Relaxed structures from a DFT study of Ru on Ti's site at the stacking fault on (001) in TiSi2 (Fddd)

They can include metastable forms and reference structures, such as a clean host or a free molecule. Learned potentials proposed many of the starting structures, and made any amorphous part.

A guest at one site (RuSi72Ti35), relaxed in r2SCAN:
108
Lattice="7.1151 4.1322 0 -7.1573 4.1322 0 -1.1788 -2.0661 25.6527" pbc="T T T"
Si 1.161 0.673 1.022
Ti -1.199 2.067 1.025
Ti 3.559 2.066 1.024
Si -3.56 3.457 1.022
Si 1.199 3.458 1.023
Si 5.956 3.457 1.022
Si -1.241 4.806 1.023
Si 3.516 4.806 1.021
Ti 1.158 6.199 1.023
Si 0.018 1.39 3.159
Si -2.419 2.739 3.159
Si 2.34 2.74 3.157
Ti -4.779 4.13 3.157
Ti -0.022 4.13 3.156
Ti 4.735 4.131 3.154
Si -2.381 5.524 3.158
Si 2.376 5.524 3.158
Si -0.059 6.872 3.157
Ti 0.001 0 5.292
Si -2.359 1.388 5.289
Si 2.398 1.389 5.291
Si -4.797 2.738 5.289
Si -0.039 2.739 5.29
Si 4.716 2.739 5.289
Ti -2.398 4.132 5.291
Ti 2.36 4.131 5.291
Si -0.001 5.52 5.288
Si -1.232 0.676 7.428
Ti -3.58 2.06 7.412
Ti 1.178 2.062 7.415
Si -5.924 3.454 7.426
Si -1.166 3.457 7.427
Si 3.592 3.451 7.428
Si -3.633 4.804 7.428
Si 1.128 4.807 7.426
Ti -1.219 6.2 7.409
Si 1.15 0.678 9.565
Ti -1.185 2.071 9.585
Ti 3.549 2.059 9.586
Si -3.542 3.435 9.559
Si 1.214 3.448 9.563
Si 5.964 3.446 9.568
Si -1.253 4.825 9.558
Si 3.515 4.811 9.569
Ti 1.162 6.197 9.579
Si 0.028 1.299 11.74
Si -2.409 2.768 11.703
Si 2.331 2.831 11.74
Ti -4.775 4.109 11.687
Ti -0.021 4.148 11.685
Ti 4.739 4.128 11.711
Si 2.366 5.431 11.711
Si -2.386 5.492 11.704
Si -0.047 6.961 11.709
Si -1.2 3.429 13.839
Si -3.602 4.839 13.837
Si -1.231 0.714 13.872
Ti -3.586 2.071 13.883
Ru 1.177 2.072 13.88
Si -5.947 3.392 13.865
Si 3.583 3.424 13.874
Si 1.144 4.875 13.863
Ti -1.217 6.201 13.882
Ti -0.022 -0.012 16.005
Si -2.328 1.402 16.011
Si 2.435 1.402 15.972
Si -0.083 2.735 15.974
Si 4.681 2.737 16.011
Si -4.81 2.769 16.009
Ti -2.404 4.133 15.966
Ti 2.374 4.147 16.006
Si 0.006 5.501 16.007
Ti -2.379 0.002 18.15
Si 0.038 1.39 18.144
Si -2.436 2.749 18.137
Si 2.318 2.745 18.144
Ti -4.788 4.141 18.148
Ti -0.011 4.13 18.149
Si -2.365 5.52 18.136
Si -4.724 1.402 18.152
Si -7.194 2.735 18.152
Si -1.161 -0.671 20.277
Si -3.597 0.677 20.277
Si 1.156 0.672 20.283
Ti -5.959 2.066 20.275
Ti -1.202 2.067 20.27
Ti 3.557 2.066 20.271
Si -3.562 3.462 20.273
Si 1.2 3.464 20.283
Si -1.239 4.806 20.273
Si -1.217 0.677 22.407
Ti -3.577 2.069 22.409
Ti 1.18 2.068 22.415
Si -5.94 3.459 22.409
Si -1.18 3.459 22.407
Si 3.574 3.457 22.407
Si -3.62 4.808 22.407
Si 1.138 4.807 22.408
Ti -1.222 6.199 22.408
Ti -0.001 0.001 24.54
Si -2.36 1.392 24.543
Si 2.398 1.391 24.544
Si -4.797 2.74 24.543
Si -0.041 2.741 24.543
Si 4.718 2.742 24.542
Ti -2.401 4.131 24.541
Ti 2.356 4.131 24.539
Si -0.004 5.526 24.543

A guest at one site (RuSi72Ti35), relaxed in r2SCAN:
108
Lattice="7.1151 4.1322 0 -7.1573 4.1322 0 -1.1788 -2.0661 25.6527" pbc="T T T"
Si 1.162 0.674 1.019
Ti -1.198 2.066 1.021
Ti 3.559 2.067 1.021
Si -3.558 3.456 1.021
Si 1.198 3.457 1.019
Si 5.955 3.457 1.019
Si -1.24 4.808 1.019
Si 3.519 4.807 1.019
Ti 1.159 6.198 1.023
Ti -0.021 4.131 3.15
Si 0.018 1.391 3.155
Si -2.417 2.741 3.154
Si 2.341 2.738 3.154
Ti -4.78 4.13 3.151
Ti 4.736 4.13 3.151
Si -2.382 5.522 3.154
Si 2.376 5.522 3.155
Si -0.059 6.872 3.155
Ti 0.001 0.001 5.286
Si -2.359 1.388 5.286
Si 2.398 1.387 5.284
Si -4.796 2.74 5.285
Si -0.042 2.74 5.284
Si 4.718 2.74 5.284
Ti -2.399 4.131 5.288
Ti 2.358 4.131 5.286
Si -0.003 5.519 5.285
Si -1.231 0.672 7.423
Ti -3.58 2.063 7.408
Ti 1.178 2.065 7.404
Si -5.927 3.456 7.423
Si -1.168 3.455 7.424
Si 3.59 3.457 7.421
Si -3.632 4.802 7.423
Si 1.126 4.803 7.422
Ti -1.222 6.194 7.406
Si 1.149 0.688 9.558
Ti -1.197 2.063 9.581
Ti 3.559 2.064 9.576
Si -3.554 3.438 9.566
Si 1.206 3.436 9.562
Si 5.966 3.439 9.559
Si -1.246 4.821 9.563
Si 3.513 4.819 9.567
Ti 1.157 6.198 9.578
Si 0.024 1.317 11.714
Si -2.423 2.797 11.716
Si 2.345 2.804 11.704
Ti -4.788 4.135 11.7
Ti -0.02 4.13 11.697
Ti 4.747 4.125 11.701
Si -2.386 5.459 11.705
Si 2.381 5.466 11.717
Si -0.063 6.945 11.711
Si -1.207 0.771 13.892
Ti -3.58 2.07 13.914
Ti 1.181 2.095 13.882
Si -5.953 3.364 13.895
Si -1.196 3.37 13.855
Si 3.583 3.4 13.862
Si -3.63 4.868 13.86
Si 1.149 4.899 13.853
Ti -1.227 6.177 13.88
Ru -0.003 0 16.011
Si -2.378 1.379 16.03
Si 2.395 1.377 16.007
Si -4.783 2.758 16.03
Si -0.047 2.791 15.992
Si 4.715 2.76 16.009
Ti -2.407 4.133 16.001
Ti 2.357 4.133 16.001
Si -0.001 5.479 15.992
Si 0.063 1.413 18.107
Si -7.221 2.722 18.107
Ti -0.02 4.135 18.14
Ti -2.394 -0.007 18.167
Si -4.745 1.39 18.153
Si -2.413 2.746 18.154
Si 2.306 2.723 18.15
Ti -4.762 4.145 18.166
Si -2.35 5.546 18.151
Si -1.154 -0.664 20.28
Si -3.604 0.68 20.292
Si 1.155 0.668 20.278
Ti -5.958 2.077 20.265
Ti -1.201 2.056 20.265
Ti 3.556 2.067 20.271
Si -3.554 3.457 20.292
Si 1.198 3.466 20.274
Si -1.239 4.805 20.274
Si -1.223 0.677 22.413
Ti -3.577 2.068 22.416
Ti 1.182 2.067 22.406
Si -5.931 3.458 22.413
Si -1.177 3.457 22.403
Si 3.579 3.458 22.408
Si -3.62 4.809 22.408
Si 1.137 4.811 22.403
Ti -1.22 6.2 22.407
Ti 0 -0.001 24.543
Si -2.358 1.392 24.544
Si 2.396 1.393 24.542
Si -4.798 2.741 24.543
Si -0.037 2.739 24.541
Si 4.72 2.741 24.542
Ti -2.398 4.131 24.537
Ti 2.357 4.133 24.537
Si -0.001 5.527 24.542

A guest at one site (RuSi72Ti35), relaxed in r2SCAN:
108
Lattice="7.1151 4.1322 0 -7.1573 4.1322 0 -1.1788 -2.0661 25.6527" pbc="T T T"
Si 1.162 0.677 1.018
Ti -1.199 2.067 1.019
Ti 3.559 2.066 1.026
Si -3.56 3.457 1.02
Si 1.199 3.455 1.018
Si 5.954 3.454 1.019
Si -1.241 4.808 1.018
Si 3.517 4.805 1.019
Ti 1.158 6.197 1.019
Ti -4.779 4.131 3.149
Ti -0.022 4.13 3.15
Ti 4.735 4.13 3.148
Si 0.017 1.39 3.153
Si -2.416 2.738 3.154
Si 2.339 2.74 3.153
Si -2.383 5.522 3.153
Si 2.373 5.524 3.154
Si -0.058 6.872 3.153
Ti 0 -0.001 5.285
Si -2.361 1.388 5.283
Si 2.398 1.387 5.284
Si -4.797 2.74 5.282
Si -0.04 2.74 5.283
Si 4.716 2.741 5.282
Ti -2.399 4.132 5.284
Ti 2.358 4.132 5.283
Si -0.002 5.519 5.282
Si -1.232 0.672 7.421
Ti -3.58 2.064 7.405
Ti 1.178 2.063 7.404
Si -5.925 3.457 7.421
Si -1.168 3.457 7.42
Si 3.588 3.458 7.42
Si -3.632 4.803 7.42
Si 1.128 4.803 7.42
Ti -1.223 6.196 7.402
Si 1.153 0.687 9.562
Ti -1.198 2.065 9.571
Ti 3.559 2.066 9.572
Si -3.55 3.44 9.562
Si 1.208 3.438 9.559
Si 5.967 3.438 9.56
Si -1.251 4.821 9.56
Si 3.511 4.821 9.561
Ti 1.161 6.196 9.572
Si 0.019 1.328 11.713
Si -2.417 2.801 11.711
Si 2.338 2.8 11.716
Ti -4.778 4.129 11.694
Ti -0.017 4.135 11.688
Ti 4.735 4.127 11.689
Si -2.379 5.465 11.714
Si 2.38 5.463 11.717
Si -0.06 6.932 11.712
Si -1.222 0.744 13.855
Ti -3.578 2.085 13.895
Ti 1.176 2.055 13.896
Si -5.949 3.39 13.865
Si -1.179 3.391 13.854
Si 3.561 3.396 13.87
Si -3.61 4.88 13.863
Si 1.152 4.872 13.867
Ti -1.222 6.203 13.891
Ti -0.022 -0.005 15.997
Si -2.372 1.369 16.002
Si 2.444 1.391 16.035
Si -4.846 2.747 16.035
Si 4.681 2.735 16.008
Si -0.031 2.77 16.003
Ti -2.383 4.14 15.995
Ti 2.355 4.134 16.037
Si 0.031 5.535 16.008
Si 0.008 1.403 18.122
Si -2.408 2.734 18.121
Ti -2.378 0.001 18.165
Si -4.736 1.377 18.171
Si -7.189 2.744 18.151
Si 2.337 2.76 18.171
Ru -4.778 4.135 18.166
Ti -0.018 4.138 18.165
Si -2.368 5.525 18.151
Si 1.124 0.656 20.247
Ti -1.202 2.066 20.248
Si -3.524 3.48 20.247
Si -1.128 -0.663 20.288
Si -3.586 0.689 20.289
Ti -5.974 2.055 20.291
Ti 3.572 2.077 20.291
Si 1.188 3.446 20.29
Si -1.272 4.799 20.287
Si -1.227 0.68 22.404
Ti -3.588 2.071 22.404
Ti 1.191 2.064 22.404
Si -5.925 3.459 22.41
Si -1.173 3.454 22.403
Si 3.58 3.465 22.426
Si -3.631 4.807 22.41
Si 1.135 4.801 22.425
Ti -1.22 6.199 22.407
Ti -0.001 -0.002 24.534
Si -2.361 1.395 24.538
Si 2.398 1.397 24.549
Si -4.8 2.734 24.548
Si -0.039 2.736 24.537
Si 4.72 2.739 24.543
Ti -2.4 4.132 24.535
Ti 2.356 4.131 24.545
Si -0.004 5.527 24.543

A guest at one site (RuSi72Ti35), relaxed in r2SCAN:
108
Lattice="7.1151 4.1322 0 -7.1573 4.1322 0 -1.1788 -2.0661 25.6527" pbc="T T T"
Si 1.156 0.67 1.033
Ti -1.2 2.066 1.015
Ti 3.549 2.069 1.012
Si -3.556 3.462 1.034
Si 1.211 3.456 1.018
Si 5.963 3.451 1.013
Si -1.249 4.812 1.013
Si 3.506 4.807 1.019
Ti 1.169 6.196 1.013
Ti -0.022 4.129 3.141
Ti 4.736 4.131 3.142
Si -2.385 5.525 3.148
Si -0.057 6.868 3.147
Si 0.016 1.393 3.152
Si -2.416 2.738 3.152
Si 2.338 2.733 3.157
Ti -4.781 4.129 3.151
Si 2.376 5.527 3.158
Ti 0 -0.002 5.279
Si -2.361 1.385 5.279
Si 2.399 1.387 5.28
Si -4.798 2.739 5.28
Si -0.039 2.743 5.278
Si 4.716 2.741 5.278
Ti -2.399 4.132 5.28
Ti 2.359 4.131 5.286
Si -0.001 5.517 5.278
Si -1.23 0.671 7.416
Ti -3.58 2.062 7.398
Ti 1.178 2.064 7.398
Si -5.928 3.457 7.416
Si -1.169 3.456 7.416
Si 3.59 3.455 7.416
Si -3.63 4.802 7.417
Si 1.125 4.804 7.416
Ti -1.222 6.195 7.399
Si 1.151 0.688 9.555
Ti -1.198 2.063 9.568
Ti 3.56 2.064 9.566
Si -3.55 3.437 9.556
Si 1.207 3.436 9.556
Si 5.966 3.437 9.556
Si -1.247 4.821 9.557
Si 3.51 4.82 9.556
Ti 1.159 6.197 9.566
Si 0.018 1.328 11.709
Si -2.416 2.8 11.708
Si 2.343 2.8 11.706
Ti -4.778 4.129 11.685
Ti -0.019 4.129 11.685
Ti 4.738 4.129 11.685
Si -2.382 5.462 11.709
Si 2.375 5.463 11.711
Si -0.056 6.932 11.708
Si -1.213 0.738 13.861
Ti -3.582 2.069 13.889
Ti 1.178 2.07 13.883
Si -5.943 3.397 13.864
Si -1.183 3.395 13.863
Si 3.569 3.397 13.863
Si -3.619 4.871 13.861
Si 1.141 4.871 13.863
Ti -1.221 6.202 13.888
Ti -0.003 0.002 16.009
Si -2.351 1.375 16.014
Si 2.41 1.373 16.008
Si -4.813 2.763 16.019
Si -0.054 2.766 16.009
Si 4.706 2.764 16.014
Ti -2.403 4.134 15.999
Ti 2.356 4.135 16.009
Si 0.01 5.509 16.018
Si -2.438 2.742 18.137
Si -2.362 5.528 18.137
Ti -2.378 0.003 18.176
Si -4.73 1.405 18.159
Si 0.038 1.407 18.154
Si -7.186 2.731 18.159
Si 2.319 2.731 18.153
Ti -4.776 4.147 18.181
Ti -0.023 4.124 18.18
Si -1.132 -0.653 20.282
Si -3.625 0.659 20.281
Si 1.123 0.658 20.322
Ti -5.958 2.068 20.319
Ti -1.218 2.058 20.276
Ti 3.574 2.076 20.276
Si -3.574 3.454 20.279
Si 1.234 3.48 20.321
Si -1.226 4.817 20.279
Si -1.219 0.675 22.414
Ti -3.576 2.07 22.418
Ru 1.179 2.069 22.422
Si -5.94 3.437 22.439
Si -1.201 3.47 22.389
Si 3.577 3.46 22.413
Si -3.597 4.799 22.389
Si 1.142 4.83 22.439
Ti -1.219 6.201 22.418
Si 2.432 1.411 24.512
Si -0.075 2.722 24.512
Si 4.688 2.729 24.55
Ti -2.402 4.131 24.51
Ti -0.018 -0.012 24.55
Si -2.331 1.405 24.55
Si -4.787 2.751 24.553
Ti 2.374 4.143 24.552
Si -0.012 5.514 24.553

A guest at one site (RuSi72Ti35), relaxed in r2SCAN:
108
Lattice="7.1151 4.1322 0 -7.1573 4.1322 0 -1.1788 -2.0661 25.6527" pbc="T T T"
Si 1.127 0.653 0.987
Ti -1.218 2.056 1.032
Ti 3.576 2.075 1.032
Si -3.574 3.452 1.028
Si 1.232 3.478 0.987
Si 5.981 3.475 1.025
Si -1.225 4.81 1.028
Si 3.491 4.787 1.025
Ti 1.158 6.198 0.99
Ti -4.777 4.14 3.138
Ti -0.025 4.12 3.138
Ti 4.735 4.13 3.14
Si 2.374 5.532 3.146
Si -0.059 6.863 3.146
Si 0.021 1.401 3.153
Si -2.424 2.739 3.167
Si 2.336 2.729 3.151
Si -2.376 5.523 3.166
Ti 0.001 -0.001 5.276
Si -2.358 1.384 5.279
Si 2.405 1.386 5.284
Si -4.8 2.743 5.275
Si -0.046 2.742 5.284
Si 4.715 2.743 5.279
Ti -2.399 4.132 5.286
Ti 2.359 4.131 5.275
Si 0.001 5.516 5.275
Si -1.228 0.671 7.415
Ti -3.58 2.064 7.396
Ti 1.178 2.063 7.401
Si -5.925 3.459 7.415
Si -1.167 3.457 7.417
Si 3.586 3.457 7.415
Si -3.633 4.804 7.417
Si 1.128 4.801 7.414
Ti -1.22 6.195 7.395
Si 1.154 0.689 9.556
Ti -1.197 2.064 9.564
Ti 3.559 2.066 9.565
Si -3.552 3.434 9.555
Si 1.209 3.437 9.554
Si 5.965 3.436 9.555
Si -1.246 4.824 9.554
Si 3.51 4.821 9.555
Ti 1.16 6.196 9.566
Si 0.019 1.331 11.708
Si -2.414 2.799 11.706
Si 2.342 2.801 11.708
Ti -4.777 4.129 11.683
Ti -0.019 4.131 11.681
Ti 4.738 4.129 11.683
Si -2.382 5.461 11.709
Si 2.375 5.461 11.71
Si -0.056 6.933 11.707
Si -1.218 0.74 13.859
Ti -3.58 2.07 13.885
Ti 1.177 2.069 13.888
Si -5.941 3.398 13.862
Si -1.185 3.398 13.86
Si 3.572 3.399 13.862
Si -3.616 4.869 13.861
Si 1.142 4.868 13.859
Ti -1.223 6.203 13.886
Ti -0.003 0.002 15.998
Si -2.35 1.376 16.015
Si 2.403 1.374 16.014
Si -4.808 2.764 16.015
Si -0.052 2.761 16.013
Si 4.71 2.765 16.014
Ti -2.402 4.133 16.004
Ti 2.355 4.135 16.005
Si 0.006 5.51 16.012
Si 0.035 1.402 18.146
Si -7.192 2.736 18.145
Ti -2.378 0.003 18.176
Si -4.728 1.399 18.157
Si -2.431 2.738 18.157
Si 2.326 2.738 18.152
Ti -4.779 4.136 18.178
Ti -0.02 4.136 18.166
Si -2.369 5.53 18.152
Si -1.149 -0.675 20.288
Si -3.607 0.685 20.295
Si 1.147 0.681 20.289
Ti -5.97 2.07 20.295
Ti -1.191 2.064 20.297
Ti 3.557 2.067 20.293
Si -3.55 3.452 20.295
Si 1.203 3.463 20.275
Si -1.246 4.805 20.273
Si -1.255 0.657 22.449
Ti 1.197 2.079 22.411
Si -1.194 3.448 22.406
Si -5.902 3.478 22.449
Si 3.606 3.471 22.41
Si -3.649 4.795 22.41
Si 1.151 4.819 22.406
Ti -1.237 6.189 22.409
Ti -3.577 2.069 22.453
Ru 0 -0.002 24.546
Si 2.399 1.392 24.547
Si 4.716 2.74 24.546
Si -0.038 2.763 24.521
Ti -2.401 4.13 24.544
Ti 2.355 4.132 24.544
Si -0.005 5.502 24.522
Si -2.381 1.399 24.572
Si -4.778 2.732 24.571
